Relaxed surfaces of HfNiBi (Pmma)

Miller indices refer to the conventional cell with roughly a = 4.0 Å, b = 3.3 Å, c = 10.2 Å. A slab's termination, or an adsorbate's site, needn't be the most stable one. Unless it was free, the lattice is the bulk crystal's, which may come from another functional.

A (001) slab (2 Bi, 2 Hf and 2 Ni atoms), relaxed in RPBE:
6
Lattice="3.2365 0 0 0 4.0091 0 0 0 21.9507" pbc="T T F"
Bi 1.618 3.007 7.474
Hf 0 1.002 9.54
Ni 1.618 3.007 10.241
Ni 1.618 1.002 11.709
Hf 0 3.007 12.41
Bi 1.618 1.002 14.476

A (001) slab (2 Bi, 2 Hf and 2 Ni atoms), relaxed in r2SCAN+rVV10:
6
Lattice="3.2365 0 0 0 4.0091 0 0 0 21.8102" pbc="T T F"
Bi 1.618 3.007 7.51
Hf 0 1.002 9.518
Ni 1.618 3.007 10.2
Ni 1.618 1.002 11.61
Hf 0 3.007 12.292
Bi 1.618 1.002 14.3

A (001) slab with H added as an adsorbate (8 Bi, 1 H, 8 Hf and 8 Ni atoms), relaxed in RPBE with the first 12 atoms held:
25
Lattice="6.4731 4.0091 0 -6.4731 4.0091 0 0 0 21.9507" pbc="T T F"
Bi -4.855 3.007 6.224
Bi -1.618 3.007 6.224
Bi 1.618 3.007 6.224
Bi 4.855 3.007 6.224
Hf 0 1.002 8.29
Hf -3.237 5.011 8.29
Hf 0 5.011 8.29
Hf 3.237 5.011 8.29
Ni -4.855 3.007 8.991
Ni -1.618 3.007 8.991
Ni 1.618 3.007 8.991
Ni 4.855 3.007 8.991
Ni -1.618 1.002 10.462
Ni 1.618 1.019 10.458
Ni -1.618 5.011 10.462
Ni 1.618 4.995 10.458
Hf -0.023 3.007 11.122
Hf 3.259 3.007 11.122
Hf -3.269 3.007 11.208
Hf 0.033 7.016 11.208
H -4.855 3.007 12.565
Bi -1.618 1.002 13.227
Bi -1.618 5.011 13.227
Bi 1.618 1.282 13.287
Bi 1.618 4.732 13.287

A (001) slab with H added as an adsorbate (8 Bi, 1 H, 8 Hf and 8 Ni atoms), relaxed in RPBE with the first 12 atoms held:
25
Lattice="6.4731 4.0091 0 -6.4731 4.0091 0 0 0 21.9507" pbc="T T F"
Bi -4.855 3.007 6.224
Bi -1.618 3.007 6.224
Bi 1.618 3.007 6.224
Bi 4.855 3.007 6.224
Hf 0 1.002 8.29
Hf -3.237 5.011 8.29
Hf 0 5.011 8.29
Hf 3.237 5.011 8.29
Ni -4.855 3.007 8.991
Ni -1.618 3.007 8.991
Ni 1.618 3.007 8.991
Ni 4.855 3.007 8.991
Ni -1.604 1.004 10.464
Ni 1.604 1.004 10.464
Ni -1.605 5.01 10.467
Ni 1.605 5.01 10.467
Hf -3.222 3.009 11.133
Hf 3.222 3.009 11.133
Hf 0 3.007 11.234
Hf 0 7.014 11.167
H 0 3.088 13.175
Bi -4.819 4.958 13.242
Bi 4.819 4.958 13.242
Bi -1.658 5.061 13.243
Bi 1.658 5.061 13.243

A (001) slab with Cl added as an adsorbate (8 Bi, 1 Cl, 8 Hf and 8 Ni atoms), relaxed in RPBE with the first 12 atoms held:
25
Lattice="6.4731 4.0091 0 -6.4731 4.0091 0 0 0 21.9507" pbc="T T F"
Bi -4.855 3.007 6.224
Bi -1.618 3.007 6.224
Bi 1.618 3.007 6.224
Bi 4.855 3.007 6.224
Hf 0 1.002 8.29
Hf -3.237 5.011 8.29
Hf 0 5.011 8.29
Hf 3.237 5.011 8.29
Ni -4.855 3.007 8.991
Ni -1.618 3.007 8.991
Ni 1.618 3.007 8.991
Ni 4.855 3.007 8.991
Ni -1.618 1.002 10.47
Ni -4.855 5.01 10.466
Ni -1.618 5.011 10.47
Ni 1.618 5.013 10.466
Hf -3.243 3.007 11.166
Hf 0.006 3.007 11.157
Hf 3.23 3.007 11.157
Hf 0.006 7.016 11.166
Bi -1.618 1.002 13.252
Bi -4.855 4.923 13.347
Bi -1.618 5.011 13.252
Bi 1.618 5.1 13.347
Cl -4.855 3.007 15.677

A (001) slab with Cl added as an adsorbate (8 Bi, 1 Cl, 8 Hf and 8 Ni atoms), relaxed in RPBE with the first 12 atoms held:
25
Lattice="6.4731 4.0091 0 -6.4731 4.0091 0 0 0 21.9507" pbc="T T F"
Bi -4.855 3.007 6.224
Bi -1.618 3.007 6.224
Bi 1.618 3.007 6.224
Bi 4.855 3.007 6.224
Hf 0 1.002 8.29
Hf -3.237 5.011 8.29
Hf 0 5.011 8.29
Hf 3.237 5.011 8.29
Ni -4.855 3.007 8.991
Ni -1.618 3.007 8.991
Ni 1.618 3.007 8.991
Ni 4.855 3.007 8.991
Ni -1.621 1.004 10.473
Ni -4.855 5.007 10.46
Ni -1.616 5.013 10.473
Ni 1.618 5.012 10.463
Hf -3.245 3.002 11.171
Hf 0.006 3.011 11.156
Hf 3.231 3.011 11.156
Hf 0.008 7.011 11.171
Bi -1.622 1.026 13.253
Bi 1.618 1.007 13.272
Bi -1.615 5.035 13.253
Bi 1.618 5.147 13.423
Cl 1.618 6.627 15.762
